Relaxed point defects in Zr5Y2O13 (P-1)

Each is one defect in a periodic cell, named by the atoms that it adds and removes. Nearby atoms may have rearranged, and its site needn't be the most stable one. Unless it was free, the lattice is the bulk crystal's, which may come from another functional.

One O vacancy (O51Y8Zr20, charge +2), loosely relaxed in r2SCAN:
79
Lattice="-5.737 1.8433 7.5199 -0.0997 5.9964 -7.5632 -4.8882 -9.5139 -7.5574" pbc="T T T"
O -5.325 -2.52 -13.351
Zr -4.215 -1.18 -12.191
Y -6.551 -3.866 -11.888
O -4.873 -5.193 -11.291
O -4.936 -2.617 -10.614
O -5.107 -0.082 -10.637
O -7.606 -2.758 -10.018
Y -3.314 1.08 -9.658
Y -5.617 -6.599 -9.624
Zr -6.028 -1.439 -9.244
O -4.041 -5.162 -8.756
O -1.675 2.584 -8.73
Zr -7.974 -4.273 -8.648
O -4.373 -0.699 -8.107
O -6.547 -5.59 -7.837
O -6.266 -3.047 -7.771
O -4.147 2.067 -7.658
Zr -10.709 -1.67 -7.6
O -6.987 -0.394 -7.387
O -8.908 -2.781 -7.158
Zr -4.924 -4.622 -6.855
Zr -2.492 3.075 -6.777
Zr -5.322 0.648 -6.582
O -3.339 -3.329 -6.508
O -0.98 4.412 -6.467
Zr -7.216 -2.074 -5.983
O -2.863 -0.709 -5.848
O -5.781 -5.969 -5.462
O -5.691 -3.409 -5.252
O -3.391 4.418 -5.325
O -5.726 -0.783 -5.154
O -2.977 1.992 -4.985
O -5.677 1.843 -4.898
O -8.212 -5.912 -4.804
Zr -1.613 0.477 -4.756
O -8.106 -3.367 -4.587
O -8.377 -0.833 -4.632
Y -4.086 -2.034 -4.281
O -8.318 1.783 -3.896
Zr -4.273 3.177 -3.852
Zr -6.558 -4.717 -3.778
O -2.422 -3.34 -3.706
Y -6.679 0.412 -3.322
O -2.457 -0.567 -3.085
Zr -9.015 -2.247 -3.029
O -2.571 4.023 -2.761
O -4.919 -3.549 -2.68
O -5.135 -0.943 -2.397
O -4.693 1.756 -2.364
O -7.394 -6.033 -2.309
O -7.382 -3.425 -2.16
O -5.006 4.379 -2.128
O -8.098 -0.798 -1.906
Zr -3.56 0.249 -1.511
O -7.25 1.632 -1.196
O -9.728 -6.1 -1.092
Zr -5.492 -2.504 -1.045
Zr -5.73 2.944 -0.752
Zr -8.192 -4.761 -0.737
O -1.882 1.142 -0.64
O -3.76 -1.352 -0.226
Zr -8.227 0.058 -0.085
O -6.549 -3.836 0.236
O -4.532 1.322 0.179
O -4.08 3.887 0.244
O -6.396 -0.993 0.432
O -9.093 -4.251 1.149
Zr -2.636 2.552 1.11
O -6.623 3.431 1.085
Zr -4.731 -0.246 1.584
Y -7.42 -2.768 2.09
Y -4.999 4.963 2.082
O -3.167 1.017 2.38
O -5.684 -1.584 3.031
O -5.825 0.897 2.964
O -5.966 3.489 3.741
Y -4.21 2.169 4.291
Zr -6.556 -0.497 4.636
O -5.653 0.975 5.689

One O vacancy (O51Y8Zr20), loosely relaxed in r2SCAN:
79
Lattice="-5.737 1.8433 7.5199 -0.0997 5.9964 -7.5632 -4.8882 -9.5139 -7.5574" pbc="T T T"
O -5.224 -2.581 -13.314
Zr -4.209 -1.178 -12.188
Y -6.535 -3.855 -11.887
O -4.881 -5.194 -11.266
O -4.916 -2.6 -10.591
O -5.121 -0.066 -10.643
O -7.59 -2.747 -10.013
Y -3.325 1.092 -9.676
Y -5.7 -6.667 -9.638
Zr -6.023 -1.435 -9.224
O -1.665 2.575 -8.765
O -4.056 -5.161 -8.738
Zr -8.034 -4.254 -8.658
O -4.365 -0.712 -8.096
O -6.596 -5.574 -7.85
O -6.234 -3.023 -7.76
O -4.163 2.071 -7.745
Zr -10.706 -1.673 -7.609
O -6.97 -0.363 -7.373
O -8.873 -2.749 -7.198
Zr -4.923 -4.64 -6.868
Zr -2.51 3.126 -6.861
Zr -5.288 0.689 -6.559
O -3.349 -3.336 -6.486
O -0.948 4.415 -6.475
Zr -7.196 -2.071 -5.983
O -2.862 -0.73 -5.776
O -5.764 -6.013 -5.494
O -5.708 -3.448 -5.253
O -3.159 1.944 -5.291
O -3.343 4.431 -5.315
O -5.7 -0.818 -5.169
O -5.739 1.783 -4.901
O -8.19 -5.9 -4.794
O -8.128 -3.354 -4.618
O -8.348 -0.833 -4.6
Zr -1.767 0.562 -4.549
O -5.721 4.355 -4.524
Y -4.056 -2.081 -4.291
O -8.33 1.758 -3.882
Zr -6.597 -4.738 -3.8
Zr -4.11 3.042 -3.814
O -2.405 -3.425 -3.73
Y -6.691 0.407 -3.303
Zr -9.015 -2.251 -3.021
O -2.405 -0.83 -3.02
O -2.557 4.081 -2.789
O -4.938 -3.514 -2.689
O -5.091 -0.889 -2.425
O -7.399 -6.059 -2.298
O -4.941 1.812 -2.326
O -7.432 -3.476 -2.213
O -4.956 4.431 -2.066
O -8.07 -0.837 -1.856
Zr -3.531 0.399 -1.667
O -9.74 -6.08 -1.086
O -7.33 1.656 -1.125
Zr -5.422 -2.437 -1.039
Zr -8.189 -4.759 -0.746
Zr -5.788 2.999 -0.711
O -1.858 1.14 -0.528
O -3.735 -1.348 -0.251
Zr -8.226 0.093 -0.039
O -6.529 -3.795 0.197
O -4.472 1.366 0.177
O -4.111 3.918 0.28
O -6.376 -0.969 0.448
Zr -2.702 2.542 1.061
O -6.648 3.48 1.126
O -9.062 -4.257 1.153
Zr -4.712 -0.243 1.597
Y -7.378 -2.784 2.093
Y -5.035 4.938 2.108
O -3.151 1.035 2.402
O -5.83 0.898 2.97
O -5.911 3.503 3.717
Y -4.213 2.147 4.268
Zr -6.531 -0.501 4.571
O -5.63 0.983 5.68

One O vacancy (O51Y8Zr20, charge +1, atomic moments summing to 0.6 μB), loosely relaxed in r2SCAN:
79
Lattice="-5.737 1.8433 7.5199 -0.0997 5.9964 -7.5632 -4.8882 -9.5139 -7.5574" pbc="T T T"
O -5.246 -2.574 -13.32
Zr -4.209 -1.178 -12.188
Y -6.543 -3.86 -11.889
O -4.879 -5.191 -11.27
O -5.123 -0.069 -10.65
O -4.918 -2.606 -10.596
O -7.593 -2.764 -10.02
Y -3.33 1.083 -9.668
Y -5.658 -6.632 -9.633
Zr -6.017 -1.439 -9.231
O -4.054 -5.165 -8.747
Zr -8.015 -4.263 -8.658
O -1.671 2.571 -8.745
O -4.361 -0.699 -8.105
O -6.579 -5.57 -7.855
O -6.242 -3.026 -7.764
O -4.155 2.076 -7.699
Zr -10.702 -1.678 -7.602
O -6.975 -0.37 -7.375
O -8.882 -2.765 -7.191
Zr -4.924 -4.631 -6.865
Zr -2.504 3.101 -6.819
Zr -5.304 0.677 -6.568
O -3.352 -3.325 -6.488
O -0.96 4.408 -6.467
Zr -7.2 -2.07 -5.982
O -2.852 -0.717 -5.797
O -5.774 -6.01 -5.499
O -3.374 4.441 -5.329
O -5.706 -3.44 -5.249
O -5.701 -0.801 -5.165
O -3.102 1.973 -5.153
O -5.725 1.821 -4.902
O -8.191 -5.896 -4.793
O -8.126 -3.354 -4.615
O -8.349 -0.829 -4.608
Zr -1.706 0.532 -4.599
Y -4.068 -2.077 -4.29
O -8.326 1.763 -3.884
Zr -6.599 -4.744 -3.801
Zr -4.227 3.146 -3.844
O -2.409 -3.41 -3.723
Y -6.684 0.405 -3.307
Zr -9.009 -2.246 -3.026
O -2.422 -0.789 -3.038
O -2.574 4.035 -2.788
O -4.921 -3.52 -2.675
O -5.105 -0.901 -2.411
O -4.827 1.791 -2.356
O -7.399 -6.063 -2.299
O -7.417 -3.473 -2.204
O -4.981 4.407 -2.096
O -8.071 -0.832 -1.866
Zr -3.527 0.339 -1.607
O -7.289 1.64 -1.162
O -9.738 -6.088 -1.084
Zr -5.442 -2.457 -1.046
Zr -8.187 -4.764 -0.744
Zr -5.768 2.975 -0.724
O -1.864 1.145 -0.552
O -3.734 -1.332 -0.257
Zr -8.224 0.082 -0.052
O -6.536 -3.806 0.205
O -4.493 1.344 0.167
O -4.102 3.901 0.267
O -6.382 -0.974 0.45
Zr -2.672 2.55 1.073
O -6.646 3.452 1.117
O -9.072 -4.251 1.152
Zr -4.724 -0.223 1.583
Y -7.408 -2.782 2.084
Y -5.021 4.949 2.098
O -3.155 1.039 2.391
O -5.651 -1.608 3.039
O -5.836 0.906 2.963
O -5.917 3.507 3.727
Y -4.207 2.152 4.276
Zr -6.561 -0.495 4.606
O -5.635 0.978 5.683
